Relaxed structures from a DFT study of a Si dangling bond (backed by one Ge, one O and one Si) near the interface of HfO2/SiO2 on Si0.75Ge0.25(001) strained to Si

They can include metastable forms and reference structures, such as a clean host or a free molecule. Learned potentials proposed many of the starting structures, and made any amorphous part.

A reaction's end (Ge22H4Hf33O130Si100), relaxed in r2SCAN:
289
Lattice="10.8885 0 0 0 10.8885 0 1.0626 -0.3853 38.1647" pbc="T T T"
O 2.84 2.774 0.078
O 8.309 8.143 0.125
Si 4.047 3.87 0.221
Si 9.474 9.278 0.198
Si 1.593 1.756 0.328
Si 1.997 7.066 0.293
Si 4.068 9.397 0.277
Si 7.204 6.987 0.401
Si 7.502 1.81 0.487
Si 9.142 3.579 0.484
Ge 2.826 0.065 1.54
Si 0.242 8.148 1.496
Si 8.514 0.059 1.634
Si 5.676 2.783 1.606
Si 3.07 5.515 1.637
Ge 5.586 8.189 1.627
Ge 8.303 5.398 1.732
Ge 0.066 2.762 1.763
Si 4.293 1.385 2.935
Ge 1.555 4.22 2.993
Si 9.807 6.801 2.958
Si 1.518 9.531 2.967
Ge 7.017 9.623 2.966
Si 6.914 4.1 3.132
Si 4.334 6.816 3.108
Si 9.764 1.302 3.173
Ge 8.4 8.17 4.344
Si 5.611 0.051 4.369
Ge 2.93 2.746 4.353
Si 8.343 2.722 4.425
Si 0.201 5.519 4.428
Si 2.909 8.209 4.367
Si 0.256 -0.036 4.467
Si 5.649 5.482 4.511
Si 1.586 1.379 5.799
Si 6.972 1.376 5.752
Si 4.256 4.114 5.782
Si 9.732 4.111 5.772
Si 7.039 6.841 5.82
Si 1.566 6.861 5.752
Si 9.739 9.528 5.771
Si 4.283 9.559 5.764
Ge 8.353 0.011 7.133
Ge 5.608 2.727 7.143
Si 0.207 2.751 7.149
Si 2.963 0.053 7.161
Ge 2.907 5.492 7.161
Si 8.406 5.483 7.167
Si 5.653 8.206 7.161
Ge 11.066 8.154 7.165
Si 9.731 1.392 8.511
Si 1.542 4.116 8.546
Ge 6.992 4.133 8.538
Si 4.318 6.831 8.546
Ge 1.566 9.576 8.534
Si 4.287 1.381 8.586
Si 9.72 6.808 8.596
Si 7.004 9.543 8.56
Si 5.685 0.036 9.931
Si 11.035 0.027 9.887
Ge 8.349 2.709 9.942
Si 2.946 2.806 9.903
Si 11.092 5.456 9.947
Ge 2.957 8.183 9.95
Si 8.357 8.19 9.942
Si 5.633 5.48 9.952
Si 1.551 1.402 11.128
Si 9.709 4.103 11.278
Si 1.558 6.815 11.324
Si 7 6.828 11.306
Si 4.372 9.562 11.286
Si 9.685 9.581 11.323
Si 6.991 1.356 11.394
Si 4.298 4.131 11.365
Ge 2.958 0.112 12.502
Ge 11.049 2.649 12.545
Si 11.097 8.233 12.637
Ge 8.349 5.444 12.71
Si 2.954 5.536 12.717
Si 8.322 -0.014 12.794
Si 5.653 2.743 12.764
Ge 5.675 8.186 12.754
Ge 1.511 4.093 13.886
Si 1.642 9.609 13.875
Si 9.677 6.968 13.994
Si 4.272 1.344 14.075
Si 9.756 1.316 14.066
Si 6.979 4.096 14.183
Si 4.222 6.911 14.191
Ge 7.003 9.548 14.35
Si 2.618 2.517 15.21
H 10.654 6.477 15.201
Si 0.533 0.178 15.302
Si 8.715 2.966 15.334
Si 3.246 8.77 15.356
Si 5.026 10.435 15.403
Si 5.825 5.758 15.453
Si 8.216 7.862 15.62
O 1.546 1.389 15.735
Si 11.201 5.04 15.725
O 9.804 4.117 15.79
O 7.044 6.761 15.88
O 3.037 3.298 16.578
O 8.197 2.183 16.677
O 11.183 10.244 16.71
H 5.275 -0.027 16.811
O 2.462 8.642 16.824
O 5.113 5.4 16.877
O 8.907 8.037 17.106
Si 1.263 9.351 17.682
O 6.489 3.546 18.047
Si 2.601 3.345 18.133
Si 7.867 2.703 18.174
O 10.03 5.881 18.207
O 1.068 3.917 18.3
Si 5.319 4.637 18.279
Si 9.781 7.477 18.365
O 11.207 8.237 18.38
O 2.703 1.861 18.741
O 9.234 3.442 18.692
O 3.838 4.184 18.796
O 1.949 10.24 18.849
Si 10.507 4.465 18.864
O 7.44 1.488 19.127
O 5.942 5.563 19.455
Si 2.067 0.732 19.69
O 8.991 7.732 19.79
O 0.57 1.267 20.057
O 6.662 10.057 20.143
Si 7.53 0.531 20.414
O 10.735 4.725 20.427
O 9.127 0.244 20.593
O 2.927 0.547 21.041
Si 6.378 5.175 20.969
Si 10.388 1.018 21.216
O 7.82 4.513 21.242
Si 9.185 7.976 21.387
Hf 5.99 8.788 21.472
O 5.275 4.141 21.598
O 6.374 6.647 21.673
O 10.357 8.935 21.749
O 7.077 1.193 21.809
O 3.243 5.74 21.826
Hf 9.696 4.442 22.015
O 4.139 8.214 22.046
O 10.022 2.398 22.065
O 9.306 6.565 22.24
O 7.846 8.559 22.217
O 2.843 3.122 22.328
O 1.541 7.679 22.313
Si 3.879 4.347 22.354
O 11.037 0.262 22.498
Si 3.005 7.167 22.532
O 5.383 10.263 22.737
Hf 3.14 1.015 22.951
O 11.281 4.799 23.318
Hf 0.684 9.216 23.286
Hf 7.572 6.626 23.498
O 2.575 9.937 23.453
Hf 6.572 0.834 23.696
O 4.896 1.942 23.743
O 1.581 1.796 23.896
O 3.83 4.582 24.012
O 6.462 4.994 23.98
Hf 10.427 1.52 24.121
O 8.85 4.851 24.116
O 8.401 1.97 24.168
O 3.338 7.189 24.208
O 5.87 7.601 24.204
Hf 1.836 3.81 24.337
Hf 4.429 9.178 24.287
O 11.455 7.81 24.823
Hf 10.422 6.017 24.9
O 10.624 10.582 24.895
O 8.722 7.439 24.951
Hf 5.03 5.906 25.144
O 6.212 10.132 25.051
O 3.708 0.32 25.216
Hf 7.492 3.591 25.175
O 10.99 3.053 25.421
O 1.371 5.462 25.634
O 6.573 1.655 25.706
Hf 4.533 2.181 25.88
O 2.708 2.992 26.061
O 5.578 3.994 26.09
Hf 2.149 7.3 26.172
O 3.707 8.756 26.19
O 6.691 6.254 26.483
O 3.752 6.007 26.669
O 8.592 9.753 26.684
O 9.779 5.977 26.772
Hf 6.808 -0.262 26.918
Hf 8.288 7.57 26.946
O 1.445 0.757 27.008
O 1.272 9.102 27.029
Hf 10.512 10.401 26.951
O 7.987 3.74 27.066
Hf 3.01 10.457 27.063
O 9.914 1.434 27.193
Hf 0.929 2.696 27.319
O 4.682 0.872 27.511
O 6.483 8.798 27.715
Hf 6.5 4.899 28.053
O 1.937 6.887 28.232
O 9.964 7.929 28.18
O 7.257 1.115 28.351
O 10.38 3.896 28.361
Hf 8.867 2.477 28.537
O 2.231 3.773 28.479
O 4.895 3.651 28.613
Hf 3.37 5.453 28.653
O 8.013 6.156 28.71
Hf 9.945 5.836 28.912
O 5.215 6.371 29.008
O 2.761 9.704 29.025
O 10.61 10.316 29.034
Hf 0.825 8.494 29.137
Hf 5.588 1.863 29.362
O 0.915 1.849 29.505
Hf 5.755 8.311 29.547
O 7.29 3.452 29.562
O 5.4 10.467 29.818
O 3.719 1.49 30.053
O 11.059 6.919 30.273
O 9.268 1.864 30.432
Hf 2.347 2.951 30.359
O 2.895 5.095 30.54
O 7.373 8.19 30.524
Hf 10.89 0.472 30.744
Hf 3.596 10.345 30.678
O 9.527 4.65 30.892
O 4.391 8.452 31.045
O 0.911 9.344 31.045
O 5.841 2.488 31.395
Hf 7.919 3.226 31.552
O 1.937 0.84 31.758
O 1.043 3.67 31.81
Si 10.565 4.487 32.111
Si 7.7 8.388 32.094
O 3.49 3.362 32.229
O 7.062 4.913 32.225
Hf 11.153 7.851 32.299
O 9.87 0.076 32.434
O 2.381 7.194 32.416
O 9.16 7.825 32.36
O 7.451 9.935 32.467
Hf 2.501 5.166 32.617
Si 4.822 2.584 32.67
O 7.794 1.688 32.785
O 11.222 5.796 32.779
O 6.487 7.574 32.907
O 3.201 9.82 32.857
O 4.253 1.099 33.04
Si 8.396 0.229 33.078
Si 2.739 0.459 33.147
O 4.711 5.925 33.094
Hf 4.042 7.934 33.116
O 9.74 3.57 33.208
Si 6.361 5.921 33.241
O 5.432 3.305 34
O 11.187 8.708 34.087
O 1.914 0.766 34.463
O 2.425 5.174 34.579
O 8.249 0.047 34.702
O 7.173 5.823 34.654
Si 9.964 3.419 34.87
O 3.403 7.588 34.972
O 11.492 2.871 35.204
O 8.772 2.492 35.409
O 9.625 4.9 35.41
O 9.247 7.456 35.391
O 3.475 2.532 35.476
Si 5.102 2.785 35.528
Si 10.746 8.125 35.518
Si 1.943 1.951 35.581
Si 8.477 6.047 35.61
Si 2.425 6.427 35.599
Si 7.791 1.224 35.71
O 6.178 1.55 35.663
O 11.807 6.959 35.879
O 5.438 3.783 36.777
O 10.807 9.202 36.764
O 1.849 1.265 37.045
O 2.836 5.857 37.068
O 7.865 5.973 37.112
O 8.115 0.762 37.214
H 5.783 9.585 37.235
H 10.704 3.631 37.331
O 4.016 7.914 37.965

A reaction's end (Ge22H4Hf33O130Si100), relaxed in HSE06:
289
Lattice="10.8885 0 0 0 10.8885 0 1.0626 -0.3853 38.1647" pbc="T T T"
O 2.844 2.761 0.103
Si 4.047 3.857 0.236
O 8.314 8.136 0.152
Si 9.478 9.269 0.213
Si 1.599 1.743 0.341
Si 2 7.065 0.299
Si 4.069 9.392 0.289
Si 7.207 6.984 0.413
Si 7.497 1.801 0.505
Si 9.133 3.565 0.505
Si 0.247 8.14 1.508
Si 8.515 0.049 1.642
Ge 2.829 0.056 1.557
Si 5.675 2.775 1.623
Si 3.069 5.509 1.64
Ge 5.585 8.181 1.639
Ge 8.302 5.389 1.746
Ge 0.064 2.751 1.772
Si 4.295 1.376 2.948
Ge 1.555 4.215 2.995
Si 9.812 6.792 2.964
Si 1.518 9.522 2.979
Ge 7.018 9.616 2.974
Si 6.912 4.092 3.144
Si 4.333 6.803 3.116
Si 9.764 1.29 3.181
Ge 8.402 8.16 4.346
Si 5.612 0.043 4.377
Ge 2.929 2.74 4.356
Si 8.345 2.714 4.428
Si 0.202 5.51 4.433
Si 2.911 8.2 4.371
Si 0.257 -0.045 4.474
Si 5.648 5.474 4.52
Si 1.586 1.371 5.802
Si 6.974 1.368 5.753
Si 4.255 4.106 5.784
Si 9.732 4.102 5.772
Si 7.04 6.833 5.823
Si 1.568 6.853 5.753
Si 9.74 9.519 5.773
Si 4.284 9.551 5.766
Ge 8.355 0.003 7.132
Si 0.208 2.743 7.148
Ge 5.608 2.718 7.141
Si 2.965 0.047 7.159
Ge 2.908 5.485 7.162
Si 8.408 5.474 7.165
Ge 11.068 8.145 7.164
Si 5.655 8.198 7.16
Si 9.733 1.385 8.507
Si 1.541 4.108 8.543
Ge 6.993 4.126 8.534
Si 4.323 6.824 8.543
Ge 1.568 9.569 8.53
Si 4.288 1.373 8.584
Si 9.721 6.798 8.594
Si 7.005 9.536 8.557
Si 5.687 0.029 9.925
Si 11.036 0.021 9.879
Ge 8.35 2.701 9.937
Si 2.947 2.8 9.896
Si 11.094 5.449 9.942
Si 5.635 5.474 9.947
Ge 2.96 8.177 9.945
Si 8.358 8.182 9.934
Si 1.553 1.394 11.115
Si 9.713 4.096 11.268
Si 1.56 6.808 11.317
Si 7.004 6.821 11.296
Si 4.377 9.555 11.279
Si 9.685 9.576 11.31
Si 6.99 1.348 11.387
Si 4.299 4.126 11.354
Ge 2.962 0.109 12.49
Ge 11.05 2.638 12.532
Si 11.098 8.231 12.62
Ge 8.352 5.435 12.698
Si 2.959 5.532 12.706
Ge 5.68 8.179 12.743
Si 8.324 -0.023 12.78
Si 5.651 2.738 12.751
Ge 1.507 4.092 13.866
Si 1.643 9.604 13.857
Si 9.674 6.972 13.98
Si 4.272 1.342 14.063
Si 9.754 1.307 14.051
Si 6.975 4.092 14.164
Si 4.225 6.907 14.18
Ge 7.003 9.544 14.335
H 10.658 6.466 15.135
Si 2.615 2.517 15.191
Si 0.537 0.176 15.28
Si 8.705 2.956 15.311
Si 3.249 8.769 15.334
Si 5.832 5.756 15.44
Si 5.026 10.43 15.38
Si 8.216 7.864 15.612
O 1.545 1.387 15.701
O 9.791 4.109 15.746
Si 11.192 5.022 15.716
O 7.05 6.758 15.858
O 3.021 3.295 16.562
O 8.19 2.184 16.66
O 11.194 10.248 16.69
H 5.277 -0.041 16.789
O 2.472 8.653 16.806
O 5.129 5.394 16.865
O 8.907 8.036 17.097
Si 1.273 9.359 17.662
O 6.494 3.543 18.042
Si 2.597 3.35 18.118
Si 7.874 2.705 18.156
O 10.04 5.895 18.207
O 1.072 3.934 18.295
Si 5.324 4.632 18.266
Si 9.79 7.488 18.354
O 11.214 8.247 18.354
O 2.686 1.87 18.731
O 9.236 3.457 18.657
O 3.842 4.179 18.771
O 1.952 10.247 18.832
Si 10.508 4.474 18.852
O 7.461 1.494 19.119
O 5.939 5.553 19.448
Si 2.061 0.736 19.676
O 9.012 7.753 19.782
O 0.562 1.253 20.05
O 6.659 10.069 20.131
Si 7.528 0.538 20.405
O 10.718 4.712 20.418
O 9.121 0.247 20.601
O 2.921 0.563 21.026
Si 6.367 5.177 20.966
Si 10.385 1.017 21.214
O 7.805 4.519 21.251
Si 9.184 7.976 21.382
Hf 5.985 8.79 21.452
O 5.26 4.156 21.598
O 6.361 6.651 21.663
O 7.066 1.197 21.796
O 3.233 5.755 21.834
O 10.343 8.932 21.782
Hf 9.686 4.445 22.01
O 4.143 8.222 22.045
O 10.023 2.397 22.061
O 9.295 6.562 22.225
O 7.837 8.549 22.196
O 2.838 3.141 22.334
O 1.547 7.701 22.314
Si 3.87 4.364 22.358
O 11.036 0.267 22.495
Si 3.006 7.184 22.535
O 5.404 10.25 22.736
Hf 3.124 1.029 22.936
O 11.261 4.797 23.321
Hf 0.688 9.228 23.293
O 2.585 9.952 23.447
Hf 7.562 6.631 23.488
Hf 6.569 0.84 23.684
O 4.88 1.927 23.733
O 1.573 1.812 23.883
O 3.826 4.595 24.012
O 6.457 5.003 23.988
Hf 10.426 1.533 24.112
O 8.84 4.86 24.11
O 8.395 1.981 24.164
O 3.338 7.205 24.207
O 5.867 7.601 24.211
Hf 1.83 3.822 24.341
Hf 4.433 9.187 24.288
O 11.451 7.82 24.825
Hf 10.413 6.027 24.896
O 8.715 7.432 24.945
O 10.628 10.603 24.896
O 6.21 10.148 25.053
O 3.701 0.324 25.229
Hf 7.484 3.601 25.18
Hf 5.029 5.91 25.153
O 10.993 3.053 25.422
O 1.363 5.476 25.622
O 6.563 1.67 25.687
Hf 4.525 2.179 25.867
O 2.702 2.998 26.055
O 5.571 3.999 26.093
Hf 2.146 7.308 26.174
O 3.698 8.767 26.187
O 6.687 6.258 26.492
O 3.743 6.018 26.672
O 8.598 9.758 26.683
O 9.773 5.987 26.77
Hf 6.815 -0.254 26.915
Hf 8.29 7.571 26.945
O 1.447 0.763 27.019
O 1.271 9.111 27.035
Hf 10.517 10.418 26.952
O 7.974 3.745 27.073
Hf 3.01 10.461 27.073
O 9.92 1.445 27.207
Hf 0.927 2.7 27.323
O 4.683 0.889 27.508
O 6.495 8.814 27.723
Hf 6.501 4.91 28.062
O 1.933 6.892 28.23
O 9.965 7.924 28.182
O 7.251 1.13 28.342
O 10.376 3.904 28.363
Hf 8.863 2.488 28.542
O 2.232 3.775 28.482
O 4.899 3.672 28.632
Hf 3.369 5.459 28.655
O 8.014 6.165 28.709
Hf 9.947 5.847 28.909
O 5.208 6.388 29.008
O 2.763 9.707 29.035
O 10.613 10.317 29.031
Hf 0.822 8.499 29.138
Hf 5.587 1.872 29.363
O 0.913 1.857 29.52
O 7.289 3.455 29.571
Hf 5.761 8.325 29.553
O 5.396 10.474 29.809
O 3.722 1.498 30.059
O 11.056 6.925 30.273
O 9.259 1.859 30.429
Hf 2.348 2.959 30.364
O 2.886 5.094 30.538
O 7.373 8.208 30.536
Hf 10.885 0.473 30.744
Hf 3.601 10.356 30.684
O 9.536 4.635 30.916
O 0.894 9.346 31.045
O 4.406 8.472 31.057
O 5.848 2.482 31.405
Hf 7.921 3.227 31.561
O 1.94 0.833 31.762
O 1.058 3.673 31.825
Si 10.578 4.481 32.129
Si 7.709 8.397 32.101
O 3.505 3.375 32.222
O 7.069 4.91 32.246
Hf 11.156 7.851 32.303
O 9.874 0.085 32.438
O 2.394 7.2 32.421
O 9.167 7.834 32.358
O 7.463 9.94 32.486
Hf 2.511 5.174 32.619
Si 4.824 2.586 32.674
O 7.81 1.694 32.795
O 11.237 5.797 32.775
O 6.504 7.578 32.915
O 3.208 9.828 32.86
O 4.245 1.107 33.039
Si 8.408 0.235 33.089
O 4.729 5.941 33.105
Hf 4.052 7.941 33.123
Si 2.738 0.461 33.151
O 9.769 3.571 33.237
Si 6.377 5.929 33.253
O 5.424 3.297 34.011
O 11.183 8.7 34.096
O 1.916 0.772 34.466
O 2.438 5.19 34.579
O 8.262 0.053 34.711
O 7.186 5.833 34.665
Si 9.981 3.417 34.897
O 3.417 7.598 34.978
O 11.507 2.868 35.239
O 8.794 2.483 35.427
O 9.626 4.891 35.436
O 9.262 7.446 35.409
O 3.483 2.516 35.494
Si 5.107 2.773 35.539
Si 10.756 8.121 35.529
Si 1.952 1.94 35.599
Si 8.485 6.045 35.627
Si 2.442 6.438 35.601
Si 7.803 1.224 35.721
O 6.193 1.55 35.664
O 11.826 6.967 35.885
O 5.44 3.761 36.794
O 10.811 9.19 36.781
O 1.866 1.243 37.056
O 2.847 5.866 37.071
O 7.868 5.978 37.124
O 8.111 0.767 37.228
H 5.784 9.581 37.249
H 10.685 3.612 37.349
O 4.012 7.917 37.982
